Relaxed structures from a DFT study of Na on Hf's site in HfZrO4 (P21)

They can include metastable forms and reference structures, such as a clean host or a free molecule. Learned potentials proposed many of the starting structures, and made any amorphous part.

A periodic cell (Hf15NaO64Zr16, charge -2, net moment 1 μB), relaxed in HSE06:
96
Lattice="-0.0046 0 10.5321 10.0993 0 5.2652 -0.0023 10.1551 5.266" pbc="T T T"
O 2.25 0.831 1.998
Zr 1.183 2.51 2.425
Zr 3.833 0.009 2.78
O 2.875 3.279 3.355
O 5.217 1.277 3.815
O 0.22 1.278 3.884
O 0.206 6.335 3.869
O 0.176 3.815 4.064
O 2.887 0.721 4.623
O 7.884 0.749 4.557
O 2.892 5.755 4.571
Hf 3.868 2.542 5.081
Hf 1.168 0.01 5.425
Hf 1.182 5.069 5.442
O 2.18 3.24 5.966
O 7.249 3.262 5.967
O 2.206 8.061 6.019
O 4.868 1.261 6.448
O 4.854 6.326 6.472
O 9.759 1.373 6.617
O 4.874 3.791 6.688
O 7.17 0.665 7.202
O 7.221 5.793 7.195
O 2.175 0.712 7.284
O 2.124 5.666 7.25
Zr 6.256 2.522 7.716
Zr 1.156 2.562 7.749
Zr 1.164 7.631 7.679
Zr 6.214 7.63 7.733
Zr 8.959 0.023 8.017
Zr 3.864 5.07 8.058
Zr 8.932 5.094 8.07
O 2.896 3.216 8.624
O 7.929 3.263 8.597
O 2.85 8.35 8.628
O 7.854 8.36 8.624
O 0.058 1.376 9.021
O 5.246 1.284 9.101
O 0.171 6.376 9.14
O 5.223 6.356 9.108
O 5.255 3.84 9.329
O 0.205 3.852 9.332
O 0.184 8.92 9.311
O 5.216 8.882 9.328
O 7.921 0.745 9.812
O 2.898 0.82 9.782
O 2.871 5.808 9.83
O 7.919 5.822 9.817
Hf 8.936 2.537 10.353
Hf 3.914 2.627 10.383
Hf 3.855 7.616 10.352
Hf 8.967 7.658 10.358
Hf 6.24 0.006 10.681
Hf 1.165 5.125 10.725
Hf 6.254 5.104 10.702
Hf 6.232 10.134 10.677
O 2.229 3.349 11.246
O 7.245 3.281 11.225
O 7.218 8.327 11.223
O 2.183 8.364 11.253
O 4.858 1.274 11.674
O 9.939 1.284 11.714
O 4.866 6.347 11.726
O 9.899 6.313 11.735
O 9.901 3.803 11.949
O 4.864 8.871 11.928
O 4.898 3.819 11.961
O 9.811 8.803 11.986
O 7.221 0.735 12.437
O 2.175 5.836 12.469
O 7.229 5.8 12.461
Zr 6.258 2.542 13.004
Zr 6.244 7.619 12.994
Zr 1.15 7.682 13.028
Zr 8.942 0.007 13.341
Zr 3.849 5.08 13.332
Zr 8.93 5.095 13.344
Zr 3.918 10.142 13.275
O 7.907 3.301 13.877
O 2.891 8.34 13.875
O 7.894 8.33 13.896
O 5.237 6.344 14.372
O 0.105 8.843 14.461
O 5.242 3.81 14.597
O 5.229 8.913 14.575
O 7.909 5.82 15.102
Hf 8.966 2.513 15.639
Hf 3.858 7.594 15.619
Hf 8.92 7.648 15.614
Hf 6.235 5.063 15.969
Na 1.125 10.092 15.984
O 7.221 8.352 16.503
O 9.896 6.398 17.031
O 9.944 3.873 17.195
O 4.848 8.891 17.2
O 9.891 8.921 17.157

A periodic cell (Hf15NaO64Zr16, charge -3), relaxed in HSE06:
96
Lattice="-0.0046 0 10.5321 10.0993 0 5.2652 -0.0023 10.1551 5.266" pbc="T T T"
O 2.263 0.847 1.998
Zr 1.185 2.516 2.423
Zr 3.843 0.025 2.776
O 2.875 3.28 3.358
O 5.227 1.283 3.842
O 0.227 1.277 3.876
O 0.2 6.332 3.867
O 0.174 3.815 4.07
O 2.897 0.72 4.605
O 7.875 0.737 4.562
O 2.89 5.756 4.576
Hf 3.868 2.54 5.092
Hf 1.176 0.013 5.418
Hf 1.186 5.066 5.447
O 2.179 3.242 5.959
O 7.247 3.269 5.965
O 2.213 8.074 6.024
O 4.854 1.284 6.483
O 4.858 6.34 6.473
O 9.775 1.37 6.607
O 4.872 3.811 6.686
O 2.143 0.703 7.192
O 7.185 0.68 7.197
O 2.127 5.686 7.244
O 7.216 5.787 7.2
Zr 6.245 2.537 7.723
Zr 1.168 7.635 7.677
Zr 6.212 7.632 7.734
Zr 1.171 2.53 7.752
Zr 8.964 0.022 8.009
Zr 3.85 0.032 8.119
Zr 3.858 5.077 8.077
Zr 8.925 5.09 8.077
O 2.88 3.275 8.595
O 7.932 3.259 8.599
O 7.861 8.342 8.619
O 2.857 8.363 8.624
O 0.038 1.371 9.009
O 5.337 1.286 9.12
O 0.166 6.369 9.13
O 5.225 6.359 9.119
O 0.196 3.843 9.344
O 5.233 3.821 9.332
O 0.183 8.911 9.295
O 5.227 8.89 9.322
O 2.987 0.819 9.737
O 7.946 0.724 9.818
O 2.86 5.833 9.835
O 7.91 5.811 9.825
Hf 3.85 2.506 10.348
Hf 8.939 2.529 10.358
Hf 3.86 7.639 10.363
Hf 8.963 7.658 10.359
Hf 6.244 0.012 10.684
Hf 1.165 5.12 10.72
Hf 6.23 5.081 10.706
Hf 6.208 10.146 10.707
O 2.218 3.342 11.24
O 7.256 3.279 11.229
O 2.165 8.346 11.241
O 7.216 8.334 11.224
O 4.905 1.287 11.724
O 9.922 1.275 11.705
O 4.856 6.35 11.728
O 9.898 6.311 11.73
O 4.851 8.882 11.931
O 4.906 3.822 11.981
O 9.914 3.794 11.962
O 9.821 8.806 11.972
O 7.234 0.731 12.441
O 2.166 5.822 12.475
O 7.223 5.802 12.46
Zr 6.244 2.542 13.004
Zr 6.221 7.636 12.987
Zr 1.142 7.675 13.019
Zr 8.936 0.001 13.337
Zr 3.851 5.074 13.327
Zr 8.921 5.085 13.34
O 7.903 3.303 13.88
O 2.88 8.322 13.875
O 7.891 8.329 13.887
O 5.234 6.342 14.371
O 0.108 8.838 14.459
O 5.236 3.81 14.607
O 5.238 8.902 14.58
O 7.907 5.819 15.104
Hf 8.957 2.504 15.638
Hf 3.858 7.602 15.62
Hf 8.918 7.649 15.603
Na 1.203 10.116 15.937
Hf 6.229 5.071 15.968
O 7.224 8.343 16.505
O 9.892 6.394 17.024
O 9.884 8.915 17.149
O 9.936 3.872 17.202
O 4.855 8.899 17.199

A periodic cell (Hf15NaO64Zr16, charge +3), relaxed in HSE06:
96
Lattice="-0.0046 0 10.5321 10.0993 0 5.2652 -0.0023 10.1551 5.266" pbc="T T T"
Zr 1.048 2.645 2.576
O 2.32 0.883 2.891
O 2.802 3.383 3.437
O 5.209 1.261 3.86
O 0.213 6.314 3.873
O 0.113 1.277 3.955
O 0.135 3.818 4.082
O 2.673 0.794 4.284
O 7.924 0.731 4.584
Hf 3.904 2.628 5.102
Hf 1.194 5.081 5.443
O 7.228 3.202 6.007
O 2.235 3.34 6.037
O 4.795 1.213 6.391
O 4.914 6.273 6.401
O 9.822 1.378 6.689
O 4.874 3.748 6.692
O 2.234 5.956 7.097
O 2.168 0.732 7.169
O 7.131 0.662 7.225
O 7.253 5.783 7.161
Zr 6.249 2.49 7.741
Zr 6.305 7.508 7.735
Zr 1.131 2.56 7.755
Zr 1.067 7.544 7.877
Zr 3.83 5.04 8.012
Zr 4.091 10.036 8.018
Zr 8.915 5.106 8.095
O 2.864 8.347 8.444
O 7.881 3.299 8.626
O 7.865 8.342 8.615
O 2.834 3.222 8.695
O 0.082 1.359 9.037
O 5.175 6.304 9.04
O 4.944 1.22 9.132
O 0.136 6.322 9.167
O 0.172 3.83 9.339
O 5.243 3.798 9.32
O 5.228 8.848 9.285
O 0.151 8.885 9.356
O 7.817 0.795 9.755
O 2.798 5.803 9.76
O 7.883 5.868 9.797
O 3.03 0.378 10.124
Hf 3.836 7.551 10.309
Hf 8.874 2.544 10.382
Hf 3.917 2.674 10.435
Hf 8.993 7.632 10.354
Na 0.809 0.083 10.63
Hf 1.141 5.062 10.732
Hf 6.245 5.08 10.673
Hf 6.254 10.142 10.679
Hf 1.013 10.137 10.767
O 2.235 8.435 11.238
O 7.309 8.385 11.234
O 2.162 3.175 11.326
O 7.203 3.272 11.267
O 4.82 1.252 11.729
O 4.869 6.336 11.655
O 9.837 1.27 11.766
O 9.924 6.316 11.756
O 4.846 3.804 11.949
O 9.909 3.803 11.946
O 4.896 8.827 11.857
O 10.042 8.797 11.995
O 7.156 0.69 12.45
O 2.18 5.823 12.411
O 7.225 5.784 12.427
Zr 6.317 7.608 12.919
Zr 6.241 2.529 13.011
Zr 1.134 7.64 13.014
Zr 3.877 10.011 13.121
Zr 8.88 5.04 13.329
Zr 3.816 5.069 13.297
Zr 8.947 10.15 13.293
Zr 8.904 0.001 13.358
O 7.878 3.277 13.916
O 2.869 8.327 13.919
O 7.953 8.306 13.863
O 5.256 6.327 14.31
O 0.125 8.811 14.458
O 5.301 8.876 14.466
O 5.218 3.812 14.585
O 7.89 5.803 15.085
O 2.846 5.885 15.055
Hf 4.073 7.481 15.454
Hf 8.868 7.598 15.637
Hf 8.962 2.504 15.654
Hf 6.245 10.152 15.918
Hf 6.28 4.987 15.958
O 3.005 9.651 16.262
O 7.188 8.354 16.492
O 9.91 6.383 17.026
O 4.846 8.811 17.058
O 9.892 3.88 17.216
O 9.867 8.895 17.169

A periodic cell (Hf15NaO64Zr16, charge +2, net moment 1 μB), relaxed in DD-RSH-CAM:
96
Lattice="-0.0046 0 10.5321 10.0993 0 5.2652 -0.0023 10.1551 5.266" pbc="T T T"
Zr 1.05 2.637 2.579
O 2.357 0.913 2.9
O 2.779 3.418 3.461
O 5.194 1.255 3.822
O 0.189 6.297 3.85
O 0.113 1.265 3.938
O 0.125 3.801 4.094
O 2.682 0.817 4.295
O 7.905 0.738 4.569
Hf 3.904 2.616 5.105
Hf 1.201 5.074 5.432
O 7.244 3.223 6.007
O 2.252 3.358 6.05
O 4.812 1.208 6.371
O 4.915 6.253 6.384
O 9.84 1.375 6.675
O 4.883 3.739 6.711
O 2.193 0.75 7.149
O 7.271 5.793 7.144
O 2.236 5.961 7.091
O 7.164 0.675 7.2
Zr 6.297 7.513 7.728
Zr 1.131 2.542 7.755
Zr 6.239 2.471 7.755
Zr 1.057 7.535 7.866
Zr 3.826 5.037 8.012
Zr 4.079 9.993 7.976
Zr 8.903 5.088 8.088
O 2.836 8.354 8.447
O 7.865 3.303 8.639
O 7.84 8.366 8.632
O 2.817 3.231 8.704
O 0.057 1.349 9.015
O 5.157 6.312 9.024
O 5.023 1.261 9.064
O 0.125 6.307 9.133
O 5.211 3.814 9.345
O 5.19 8.853 9.318
O 0.154 3.815 9.357
O 0.147 8.871 9.359
O 2.781 5.822 9.749
O 7.826 0.79 9.755
O 7.862 5.873 9.783
O 2.949 0.444 10.086
Hf 3.827 7.55 10.316
Hf 8.87 2.522 10.382
Hf 3.914 2.627 10.425
Hf 8.971 7.621 10.351
Na 0.815 0.054 10.615
Hf 1.153 5.044 10.728
Hf 6.237 5.074 10.676
Hf 6.246 10.13 10.677
Hf 1.03 10.122 10.756
O 2.235 8.433 11.233
O 7.294 8.38 11.242
O 2.183 3.198 11.342
O 7.219 3.293 11.273
O 4.873 6.333 11.648
O 4.856 1.227 11.699
O 9.864 1.26 11.747
O 9.932 6.306 11.731
O 4.899 8.839 11.907
O 4.845 3.786 11.964
O 9.922 3.793 11.962
O 10.015 8.785 12.005
O 7.199 0.725 12.436
O 2.197 5.831 12.405
O 7.231 5.8 12.423
Zr 6.307 7.609 12.937
Zr 6.237 2.514 13.007
Zr 1.148 7.629 13.023
Zr 3.884 10.047 13.173
Zr 8.869 5.022 13.326
Zr 3.816 5.074 13.307
Zr 8.949 10.145 13.282
O 7.857 3.291 13.918
O 2.875 8.339 13.905
O 7.934 8.323 13.868
O 5.216 6.355 14.306
O 0.108 8.786 14.463
O 5.289 8.885 14.515
O 5.202 3.817 14.6
O 7.874 5.817 15.065
O 2.825 5.929 15.051
Hf 4.052 7.528 15.496
Hf 8.882 7.583 15.634
Hf 8.951 2.484 15.658
Hf 6.263 10.123 15.934
Hf 6.285 4.982 15.964
O 2.956 9.674 16.253
O 7.266 8.371 16.502
O 9.934 6.374 17.005
O 9.91 3.878 17.237
O 4.962 8.758 17.168
O 9.905 8.892 17.186
Zr 8.903 10.137 18.618

A periodic cell (Hf15NaO64Zr16, charge +1), relaxed in DD-RSH-CAM:
96
Lattice="-0.0046 0 10.5321 10.0993 0 5.2652 -0.0023 10.1551 5.266" pbc="T T T"
O 2.262 0.846 2.023
Zr 1.173 2.499 2.432
O 2.855 3.292 3.369
O 5.219 1.277 3.832
O 0.18 6.369 3.846
O 0.173 1.256 3.887
O 0.142 3.82 4.062
O 2.84 5.807 4.516
O 2.843 0.753 4.709
Hf 3.891 2.532 5.075
Hf 1.136 5.128 5.375
O 2.192 3.3 5.948
O 7.21 3.321 6.021
O 2.185 8.012 6.051
O 4.882 1.232 6.462
O 4.825 6.334 6.456
O 9.805 1.359 6.558
O 4.854 3.787 6.696
O 7.218 0.756 7.147
O 2.072 5.607 7.238
O 7.207 5.858 7.154
O 2.257 0.824 7.418
Zr 1.204 2.793 7.602
Zr 1.155 7.565 7.713
Zr 6.11 7.58 7.741
Zr 6.214 2.539 7.752
Zr 8.942 0.008 8.002
Zr 3.819 5.062 8.064
Zr 8.893 5.111 8.074
Zr 3.815 10.154 8.078
O 2.873 3.292 8.644
O 7.878 3.303 8.628
O 2.814 8.379 8.648
O 1.671 0.903 8.717
O 7.726 8.312 8.714
O 5.196 1.268 9.131
O 0.117 6.262 9.136
O 5.171 6.341 9.091
O 0.165 3.599 9.323
O 5.218 3.828 9.341
O 0.162 8.863 9.328
O 5.184 8.88 9.371
O 2.715 0.827 9.621
O 7.894 0.783 9.819
O 7.897 5.849 9.809
O 2.806 5.854 9.805
Hf 8.901 2.542 10.359
Hf 3.882 2.643 10.404
Hf 3.827 7.605 10.367
Hf 8.976 7.668 10.395
Hf 1.106 10.129 10.628
Hf 6.222 0.047 10.716
Hf 1.141 5.085 10.727
Hf 6.246 5.095 10.675
Hf 6.294 10.123 10.657
O 7.238 3.31 11.257
O 2.211 3.359 11.271
O 7.282 8.391 11.27
O 2.237 8.47 11.312
O 4.81 1.28 11.674
O 4.883 6.347 11.7
O 9.889 6.328 11.721
O 10.025 1.31 11.854
O 4.863 3.824 11.945
O 9.859 3.862 11.906
O 9.829 8.782 12.042
O 4.972 8.852 11.954
O 7.17 0.827 12.431
O 7.236 5.813 12.434
O 2.174 5.875 12.417
Zr 6.215 2.583 13.003
Zr 6.283 7.559 13.004
Zr 1.171 7.676 13.021
Zr 3.816 5.075 13.313
Zr 8.857 5.058 13.335
Zr 4.119 10.034 13.295
O 7.845 3.338 13.932
O 2.877 8.416 13.896
O 7.858 8.376 13.949
O 5.19 6.343 14.354
O 0.01 8.909 14.419
O 5.213 3.819 14.593
O 5.254 8.895 14.619
O 8.046 0.76 14.986
O 7.823 5.879 15.072
Hf 3.81 7.581 15.612
Hf 8.894 7.609 15.616
Hf 8.82 2.547 15.753
Hf 6.176 5.086 15.956
Na 1.157 9.96 16.106
O 7.38 8.555 16.697
O 9.898 6.39 17.021
O 9.944 8.888 17.129
O 9.905 3.875 17.203
O 4.851 8.894 17.216
Zr 8.659 9.833 18.413

A periodic cell (Hf15NaO64Zr16, net moment 1 μB), relaxed in DD-RSH-CAM:
96
Lattice="-0.0046 0 10.5321 10.0993 0 5.2652 -0.0023 10.1551 5.266" pbc="T T T"
O 2.349 0.794 1.643
Zr 1.078 2.657 2.474
O 2.846 3.275 3.337
O 5.284 1.248 3.832
O 0.224 1.272 3.827
O 0.194 6.308 3.843
O 0.166 3.806 4.051
O 2.844 0.762 4.436
O 2.868 5.785 4.528
O 7.936 0.743 4.56
Hf 3.867 2.53 5.067
Hf 1.181 0.007 5.406
Hf 1.192 5.071 5.44
O 7.252 3.249 5.991
O 2.213 3.26 5.968
O 2.225 8.084 6.036
O 4.877 1.222 6.394
O 4.869 6.297 6.43
O 9.843 1.39 6.608
O 4.884 3.759 6.704
O 7.174 0.689 7.207
O 2.146 5.683 7.23
O 7.239 5.813 7.151
O 2.215 0.751 7.253
Zr 6.241 2.5 7.721
Zr 1.177 2.561 7.734
Zr 1.179 7.622 7.665
Zr 6.254 7.574 7.709
Zr 8.969 0.013 8.003
Zr 3.861 5.043 8.035
Zr 8.901 5.111 8.063
Zr 4.015 10.066 8.153
O 7.905 3.292 8.597
O 2.852 8.39 8.642
O 7.808 8.395 8.626
O 2.865 3.223 8.698
O 0.078 1.361 8.984
O 4.928 1.266 9.108
O 5.2 6.349 9.07
O 0.167 6.373 9.114
O 0.186 3.845 9.346
O 5.276 3.831 9.334
O 0.181 8.927 9.309
O 5.207 8.882 9.343
O 7.84 0.811 9.761
O 2.861 5.813 9.811
O 7.896 5.858 9.781
Hf 8.909 2.529 10.354
Hf 3.948 2.706 10.45
Hf 3.848 7.568 10.355
Hf 8.947 7.629 10.352
Hf 1.165 5.124 10.7
Hf 6.272 5.112 10.695
Hf 6.299 10.127 10.685
O 2.74 0.844 10.941
O 7.266 3.313 11.247
O 7.242 8.336 11.237
O 2.218 3.382 11.309
O 2.254 8.436 11.289
O 4.928 1.297 11.718
O 9.956 1.277 11.667
O 4.891 6.337 11.701
O 9.923 6.312 11.714
O 9.921 3.801 11.947
O 4.915 8.836 11.925
O 4.91 3.829 11.956
O 9.821 8.799 11.987
O 7.262 0.765 12.418
O 7.264 5.816 12.436
O 2.204 5.888 12.434
Zr 6.289 2.541 13.002
Zr 6.283 7.586 13.012
Zr 1.138 7.668 13.013
Zr 3.919 10.044 13.16
Zr 3.832 5.077 13.319
Zr 8.944 5.083 13.335
O 7.899 3.319 13.901
O 2.836 8.438 13.929
O 7.896 8.376 13.902
O 5.212 6.327 14.333
O 0.054 8.787 14.413
O 5.211 3.791 14.593
O 5.232 8.897 14.569
O 7.881 5.85 15.066
Hf 8.967 2.495 15.623
Hf 3.853 7.577 15.613
Hf 8.925 7.639 15.597
Hf 6.241 5.033 15.942
Na 0.924 9.97 15.866
Hf 6.238 10.132 15.951
O 7.254 8.388 16.508
O 9.917 6.405 17.005
O 9.926 8.921 17.138
O 9.933 3.906 17.215
O 4.888 8.874 17.218
Zr 8.944 10.147 18.572

A periodic cell (Hf15NaO64Zr16, charge -1), relaxed in DD-RSH-CAM:
96
Lattice="-0.0046 0 10.5321 10.0993 0 5.2652 -0.0023 10.1551 5.266" pbc="T T T"
Zr 1.111 2.598 2.425
O 2.839 3.286 3.354
O 5.259 1.248 3.818
O 0.22 1.26 3.816
O 0.187 6.308 3.843
O 0.165 3.795 4.057
O 2.836 0.767 4.446
O 2.865 5.774 4.536
O 7.904 0.748 4.558
Hf 3.862 2.529 5.062
Hf 1.182 0.004 5.396
Hf 1.19 5.058 5.44
O 2.211 3.25 5.978
O 7.247 3.255 5.994
O 2.211 8.046 6.033
O 4.867 1.225 6.394
O 4.868 6.302 6.43
O 9.809 1.377 6.599
O 4.878 3.759 6.712
O 7.163 0.684 7.206
O 2.14 5.658 7.237
O 7.234 5.81 7.164
O 2.21 0.738 7.273
Zr 6.228 2.495 7.738
Zr 1.179 7.609 7.67
Zr 6.235 7.584 7.719
Zr 1.18 2.552 7.752
Zr 8.956 0.011 7.999
Zr 3.854 5.023 8.059
Zr 8.902 5.094 8.07
Zr 3.962 10.119 8.072
O 7.899 3.287 8.602
O 2.836 8.414 8.62
O 7.816 8.377 8.629
O 2.864 3.219 8.705
O 0.039 1.37 8.974
O 4.983 1.254 9.091
O 5.195 6.338 9.069
O 0.147 6.372 9.113
O 5.26 3.809 9.347
O 0.167 8.921 9.317
O 5.201 8.881 9.328
O 0.188 3.848 9.358
O 7.854 0.8 9.765
O 7.89 5.846 9.79
O 2.833 5.854 9.797
Hf 3.847 7.589 10.338
Hf 8.921 2.524 10.353
Hf 8.95 7.627 10.356
Hf 3.905 2.635 10.491
Hf 1.16 5.139 10.711
Hf 6.254 5.087 10.689
Hf 6.272 10.121 10.677
O 2.748 0.912 10.775
O 7.238 8.337 11.235
O 7.282 3.316 11.252
O 2.24 3.47 11.333
O 2.242 8.432 11.274
O 5.018 1.309 11.729
O 9.975 1.276 11.657
O 4.883 6.336 11.685
O 9.916 6.3 11.713
O 4.898 8.842 11.929
O 4.909 3.813 11.974
O 9.926 3.792 11.96
O 9.818 8.786 11.997
O 2.438 0.927 12.185
O 7.299 0.761 12.418
O 7.253 5.814 12.438
O 2.198 5.916 12.445
Zr 6.289 2.532 13.003
Zr 6.268 7.583 13.005
Zr 1.136 7.674 13.022
Zr 3.917 10.051 13.19
Zr 3.816 5.068 13.31
Zr 8.935 5.076 13.333
O 7.904 3.326 13.906
O 2.84 8.424 13.925
O 7.883 8.366 13.902
O 5.199 6.324 14.324
O 0.065 8.794 14.438
O 5.213 3.79 14.605
O 5.233 8.889 14.57
O 7.872 5.848 15.072
Hf 8.952 2.498 15.623
Hf 3.85 7.575 15.612
Hf 8.913 7.638 15.601
Na 0.981 10.008 15.912
Hf 6.241 10.137 15.947
Hf 6.235 5.032 15.952
O 7.247 8.38 16.514
O 9.904 6.403 17.008
O 9.923 8.918 17.148
O 9.939 3.888 17.219
O 4.88 8.877 17.207
Zr 8.943 10.141 18.578

A periodic cell (Hf15NaO64Zr16, charge -2, net moment 1 μB), relaxed in DD-RSH-CAM:
96
Lattice="-0.0046 0 10.5321 10.0993 0 5.2652 -0.0023 10.1551 5.266" pbc="T T T"
O 2.283 0.857 1.981
Zr 1.188 2.496 2.429
O 2.854 3.301 3.374
O 5.202 1.272 3.792
O 0.19 6.325 3.846
O 0.205 1.269 3.863
O 0.155 3.807 4.085
O 7.866 0.768 4.541
O 2.87 0.741 4.606
O 2.872 5.778 4.556
Hf 3.864 2.529 5.084
Hf 1.187 5.055 5.438
O 2.199 3.259 5.983
O 7.267 3.28 5.983
O 2.23 8.085 6.044
O 4.883 1.248 6.426
O 4.87 6.318 6.451
O 9.775 1.365 6.605
O 4.892 3.782 6.712
O 7.19 0.686 7.185
O 2.144 5.683 7.235
O 7.241 5.816 7.18
O 2.193 0.735 7.27
Zr 1.16 2.548 7.749
Zr 6.26 2.504 7.719
Zr 1.172 7.617 7.679
Zr 6.219 7.617 7.734
Zr 8.957 0.012 8.012
Zr 3.831 10.152 8.046
Zr 3.859 5.054 8.056
Zr 8.927 5.08 8.067
O 2.877 3.229 8.646
O 7.907 3.284 8.61
O 2.829 8.376 8.647
O 7.829 8.385 8.639
O 0.037 1.374 8.998
O 5.223 1.277 9.074
O 5.203 6.349 9.083
O 0.153 6.367 9.118
O 0.166 8.913 9.328
O 5.198 8.875 9.349
O 0.188 3.843 9.351
O 5.239 3.836 9.354
O 2.875 0.827 9.781
O 7.902 0.766 9.793
O 2.853 5.825 9.815
O 7.902 5.842 9.8
Hf 8.928 2.524 10.356
Hf 3.915 2.621 10.395
Hf 3.849 7.602 10.355
Hf 8.961 7.644 10.361
Hf 1.169 5.112 10.724
Hf 6.263 5.095 10.701
Hf 6.239 10.118 10.675
Hf 1.171 10.153 10.687
O 7.262 3.302 11.24
O 7.234 8.345 11.239
O 2.25 3.37 11.265
O 2.202 8.386 11.27
O 4.881 1.27 11.654
O 9.958 1.279 11.692
O 4.885 6.34 11.705
O 9.919 6.304 11.714
O 4.913 3.811 11.982
O 9.918 3.796 11.971
O 9.819 8.785 12.007
O 4.881 8.863 11.952
O 7.245 0.758 12.419
O 7.252 5.822 12.447
O 2.196 5.861 12.454
Zr 6.264 2.528 13.006
Zr 6.251 7.604 12.998
Zr 1.151 7.671 13.03
Zr 3.84 5.068 13.33
Zr 8.928 5.082 13.342
Zr 3.91 10.125 13.27
O 7.885 3.324 13.89
O 2.87 8.36 13.886
O 7.872 8.357 13.909
O 5.219 6.336 14.347
O 0.084 8.829 14.47
O 5.223 3.803 14.617
O 5.209 8.908 14.594
O 7.889 5.841 15.085
Hf 8.961 2.498 15.641
Hf 3.852 7.586 15.62
Hf 8.915 7.637 15.613
Hf 6.243 10.15 15.942
Hf 6.241 5.05 15.967
Na 1.121 10.07 15.989
O 7.24 8.372 16.518
O 9.914 6.392 17.01
O 9.965 3.869 17.219
O 4.87 8.887 17.224
O 9.908 8.914 17.175
Zr 8.934 10.147 18.604

A periodic cell (Hf15NaO64Zr16, charge -3), relaxed in DD-RSH-CAM:
96
Lattice="-0.0046 0 10.5321 10.0993 0 5.2652 -0.0023 10.1551 5.266" pbc="T T T"
O 2.299 0.875 1.979
Zr 1.19 2.502 2.426
Zr 3.844 0.011 2.777
O 2.854 3.302 3.375
O 5.211 1.276 3.819
O 0.184 6.321 3.844
O 0.214 1.267 3.854
O 0.153 3.806 4.093
O 7.856 0.755 4.548
O 2.879 0.74 4.588
O 2.87 5.778 4.562
Hf 3.863 2.527 5.094
Hf 1.18 0 5.413
Hf 1.191 5.05 5.446
O 2.198 3.259 5.976
O 7.266 3.288 5.983
O 2.236 8.098 6.05
O 4.871 1.276 6.461
O 4.876 6.333 6.452
O 9.792 1.362 6.594
O 4.891 3.804 6.712
O 2.164 0.725 7.174
O 7.205 0.702 7.182
O 2.148 5.705 7.229
O 7.237 5.811 7.186
Zr 6.25 2.521 7.727
Zr 1.176 7.622 7.677
Zr 6.217 7.618 7.736
Zr 1.177 2.515 7.753
Zr 8.964 0.01 8.001
Zr 3.842 0.018 8.115
Zr 3.854 5.063 8.076
Zr 8.921 5.077 8.075
O 2.856 3.298 8.612
O 7.912 3.28 8.613
O 2.836 8.389 8.643
O 7.837 8.366 8.634
O 0.015 1.37 8.985
O 5.318 1.273 9.096
O 0.148 6.359 9.107
O 5.206 6.353 9.095
O 0.165 8.904 9.312
O 5.209 8.881 9.345
O 0.176 3.834 9.367
O 5.215 3.814 9.356
O 2.966 0.838 9.71
O 7.931 0.745 9.8
O 7.892 5.831 9.81
O 2.842 5.853 9.82
Hf 3.843 2.492 10.351
Hf 8.934 2.515 10.362
Hf 3.853 7.627 10.368
Hf 8.957 7.644 10.361
Hf 6.251 0 10.678
Hf 1.17 5.107 10.719
Hf 6.236 5.069 10.706
Hf 6.213 10.131 10.706
O 7.274 3.298 11.245
O 7.232 8.353 11.239
O 2.236 3.36 11.257
O 2.181 8.367 11.258
O 4.925 1.282 11.701
O 9.941 1.268 11.684
O 4.875 6.343 11.707
O 9.917 6.302 11.71
O 4.926 3.819 12.008
O 9.932 3.785 11.986
O 9.83 8.788 11.991
O 4.869 8.874 11.955
O 7.255 0.754 12.423
O 7.245 5.824 12.447
O 2.186 5.846 12.462
Zr 6.249 2.529 13.006
Zr 6.227 7.622 12.992
Zr 1.142 7.663 13.021
Zr 3.845 5.062 13.326
Zr 8.918 5.072 13.337
O 7.881 3.325 13.894
O 2.859 8.342 13.887
O 7.87 8.356 13.899
O 5.217 6.334 14.347
O 0.087 8.824 14.467
O 5.218 3.803 14.63
O 5.218 8.895 14.602
O 7.888 5.839 15.088
Hf 8.95 2.489 15.642
Hf 3.851 7.591 15.622
Hf 8.914 7.637 15.602
Na 1.208 10.099 15.935
Hf 6.236 5.058 15.967
O 7.243 8.363 16.519
O 9.91 6.388 17.003
O 9.957 3.868 17.229
O 4.877 8.894 17.224
O 9.901 8.909 17.167
Zr 8.927 10.141 18.599
